Relaxed structures from a DFT study of one Pd atom on free-standing monolayer 1H-WSe2 with O in place of one Se of the upper face

They can include metastable forms and reference structures, such as a clean host or a free molecule. Learned potentials proposed many of the starting structures, and made any amorphous part.

A slab (OPdSe53W27), relaxed in r2SCAN+rVV10:
82
Lattice="14.8463 8.5715 0 -14.8463 8.5715 0 0 0 17" pbc="T T F"
Se -2.188 14.139 6.542
Se -0.005 0.155 6.689
Se 1.639 3.114 6.826
Se 2.086 14.178 6.777
Se -1.682 2.932 6.946
Se 9.694 5.675 6.939
Se 11.527 8.653 6.905
Se -3.539 11.289 6.852
Se -0.031 11.424 6.893
Se 4.877 2.833 7.028
Se -4.955 2.862 7.025
Se -9.675 5.616 6.967
Se -3.321 5.732 7.009
Se 6.52 5.693 7.03
Se -0.04 5.823 6.979
Se 3.29 5.776 7.027
Se -11.686 8.545 7.039
Se -8.319 8.542 7.047
Se -5.039 8.523 7.027
Se 8.238 8.55 7.036
Se -1.706 8.593 6.976
Se 1.649 8.604 7.002
Se 3.456 11.334 6.957
Se -6.735 11.383 7.016
Se -6.556 5.685 7.054
Se 4.972 8.55 7.055
Se 6.666 11.374 7.058
Pd -0.072 13.873 7.738
W -1.594 0.972 8.525
W 1.477 1.348 8.509
W 11.404 6.701 8.47
W -1.964 12.266 8.472
W 1.202 15.994 8.475
W -0.014 3.901 8.609
W -3.378 9.515 8.65
W -0.043 9.548 8.627
W -5.039 12.329 8.618
W 1.848 12.291 8.581
W -3.292 3.826 8.668
W 3.231 3.849 8.668
W 6.506 3.798 8.701
W -8.197 6.635 8.728
W -4.943 6.648 8.712
W 8.174 6.63 8.691
W -1.689 6.714 8.664
W 1.618 6.717 8.673
W 4.928 6.663 8.721
W -9.991 9.506 8.694
W -6.677 9.497 8.701
W 3.311 9.524 8.694
W 6.627 9.49 8.725
W 9.932 9.512 8.663
W 5.019 12.334 8.71
W 8.282 12.36 8.726
W 3.607 15.05 8.675
O 0.057 0.19 9.533
Se -1.529 14.369 9.74
Se -11.814 8.544 10.209
Se 11.68 8.528 10.225
Se -0.071 11.537 10.151
Se -1.612 2.812 10.267
Se -0.044 5.767 10.322
Se -1.681 8.628 10.316
Se 1.592 8.625 10.33
Se -6.664 11.421 10.34
Se -3.396 11.418 10.318
Se -4.941 14.272 10.262
Se 1.794 14.25 10.266
Se 4.845 2.832 10.353
Se 1.558 2.966 10.373
Se -6.547 5.692 10.401
Se -3.276 5.71 10.362
Se 3.244 5.741 10.359
Se 6.558 5.688 10.39
Se 8.301 8.535 10.36
Se -8.33 8.57 10.374
Se -4.99 8.57 10.358
Se 4.944 8.562 10.383
Se 3.331 11.405 10.384
Se 6.65 11.379 10.396
Se 9.954 11.393 10.356
Se -9.755 5.641 10.458

A slab (OPdSe53W27), relaxed in r2SCAN+rVV10:
82
Lattice="14.8463 8.5715 0 -14.8463 8.5715 0 0 0 17" pbc="T T F"
Se 0.11 17.049 6.638
Se -6.538 5.679 6.742
Se 9.831 5.676 6.738
Se -3.285 5.91 6.691
Se -11.467 8.531 6.682
Se -8.224 8.547 6.733
Se 8.106 8.454 6.672
Se -4.944 8.635 6.742
Se -6.625 11.422 6.741
Se 0.017 11.448 6.732
Se 3.351 11.385 6.718
Se 6.666 11.377 6.742
Se -3.287 11.47 6.748
Se 1.749 14.197 6.66
Se 5.03 14.232 6.709
Se 6.529 5.647 6.761
Se 3.254 5.658 6.791
Se 0.008 5.761 6.813
Se 4.912 8.515 6.754
Se 11.486 8.504 6.816
Se -1.627 8.642 6.763
Se 1.65 8.571 6.758
Se -9.945 11.393 6.766
Se -1.625 14.329 6.76
Se 1.577 2.783 6.891
Se -1.623 3.045 6.855
Se 10.03 11.335 6.866
W 0.189 15.213 8.313
W -8.195 6.634 8.392
W 4.906 6.619 8.437
W 8.167 6.608 8.43
W -4.941 6.743 8.416
W -13.097 9.293 8.405
W -9.879 9.47 8.412
W -6.605 9.533 8.406
W 3.302 9.513 8.412
W 6.568 9.462 8.417
W -3.292 9.584 8.419
W 0.026 9.575 8.422
W -8.284 12.326 8.425
W 5.002 12.332 8.387
W 8.299 12.344 8.414
W -4.976 12.37 8.414
W -1.617 12.418 8.406
W 1.711 12.35 8.383
W -3.393 15.141 8.44
W 3.373 15.19 8.356
W -2.858 1.672 8.549
W 3.284 3.755 8.468
W -3.255 4.197 8.462
W 1.649 6.699 8.459
W -1.648 6.773 8.458
W 9.623 9.241 8.45
W 0.008 3.96 8.575
O 0.446 16.777 9.507
Pd -0.588 1.388 9.611
Se 9.998 11.331 10.026
Se 1.744 14.24 10.045
Se 5.002 14.239 10.04
Se -1.55 14.388 10.018
Se 1.67 2.731 10.148
Se 6.537 5.639 10.1
Se -6.563 5.689 10.071
Se 3.277 5.678 10.123
Se -11.465 8.456 10.103
Se -8.223 8.529 10.071
Se 4.908 8.54 10.088
Se -4.958 8.646 10.082
Se 1.662 8.622 10.103
Se -1.632 8.685 10.102
Se -9.905 11.359 10.104
Se -6.616 11.409 10.087
Se 3.346 11.418 10.066
Se 6.64 11.395 10.069
Se -3.278 11.486 10.079
Se 0.036 11.481 10.073
Se -5.024 14.219 10.113
Se 0.019 5.88 10.179
Se -3.332 5.969 10.192
Se 8.072 8.449 10.189
Se 11.392 8.42 10.179
Se -1.746 3.299 10.362

A slab (OPdSe53W27), relaxed in r2SCAN+rVV10:
82
Lattice="14.8463 8.5715 0 -14.8463 8.5715 0 0 0 17" pbc="T T F"
Se -14.256 8.24 6.38
Se 1.633 2.851 7.014
Se -11.312 8.517 6.959
Se 1.823 14.124 6.959
Se -1.645 14.317 7.013
Se -1.666 3.082 7.073
Se -9.752 5.64 7.067
Se 3.272 5.704 7.122
Se 6.54 5.672 7.142
Se 9.815 5.681 7.129
Se -0.004 5.817 7.129
Se -3.298 5.916 7.095
Se -8.155 8.544 7.105
Se 8.082 8.484 7.095
Se 11.352 8.488 7.072
Se 1.655 8.596 7.128
Se -1.633 8.657 7.142
Se -9.89 11.417 7.082
Se -6.609 11.426 7.128
Se 0.022 11.442 7.082
Se 3.377 11.377 7.105
Se -3.296 11.472 7.121
Se -6.511 5.68 7.173
Se 4.916 8.537 7.161
Se -4.927 8.632 7.161
Se 6.68 11.385 7.173
Se -4.822 2.793 7.33
Pd -1.162 0.681 7.635
W -13.149 9.33 8.458
W 0.198 15.307 8.458
W -11.444 6.617 8.642
W 3.266 3.745 8.73
W -9.838 9.501 8.729
W 1.708 12.355 8.729
W -1.602 12.456 8.73
W 0.01 3.883 8.754
W 4.903 6.62 8.815
W 8.157 6.628 8.826
W -8.187 6.651 8.787
W -4.922 6.746 8.848
W 1.647 6.699 8.796
W -1.653 6.779 8.826
W -6.59 9.548 8.809
W 3.291 9.52 8.809
W 6.551 9.475 8.848
W -3.273 9.601 8.815
W 0.026 9.585 8.793
W -8.279 12.343 8.793
W -4.97 12.382 8.796
W 5.001 12.351 8.787
W -3.348 15.207 8.753
W -2.938 1.706 8.927
W -6.563 3.799 8.868
W -3.222 4.214 8.889
W 9.594 9.268 8.889
O -14.496 8.379 9.518
Se 1.57 2.622 10.264
Se -11.578 8.529 10.279
Se 1.679 14.348 10.278
Se -1.477 14.486 10.264
Se 3.245 5.626 10.444
Se -9.884 5.716 10.411
Se -9.956 11.374 10.422
Se -3.242 11.533 10.444
Se 0.026 11.521 10.422
Se -4.875 2.824 10.49
Se -1.605 3.049 10.542
Se 6.527 5.639 10.485
Se -6.575 5.729 10.502
Se 0.019 5.761 10.454
Se 4.877 8.527 10.493
Se 11.412 8.452 10.542
Se -8.248 8.562 10.451
Se 1.641 8.598 10.475
Se -4.937 8.67 10.493
Se -1.612 8.685 10.485
Se -6.617 11.438 10.475
Se 3.316 11.448 10.451
Se 6.605 11.416 10.502
Se -4.971 14.261 10.453
Se -3.286 5.96 10.62
Se 8.05 8.452 10.62
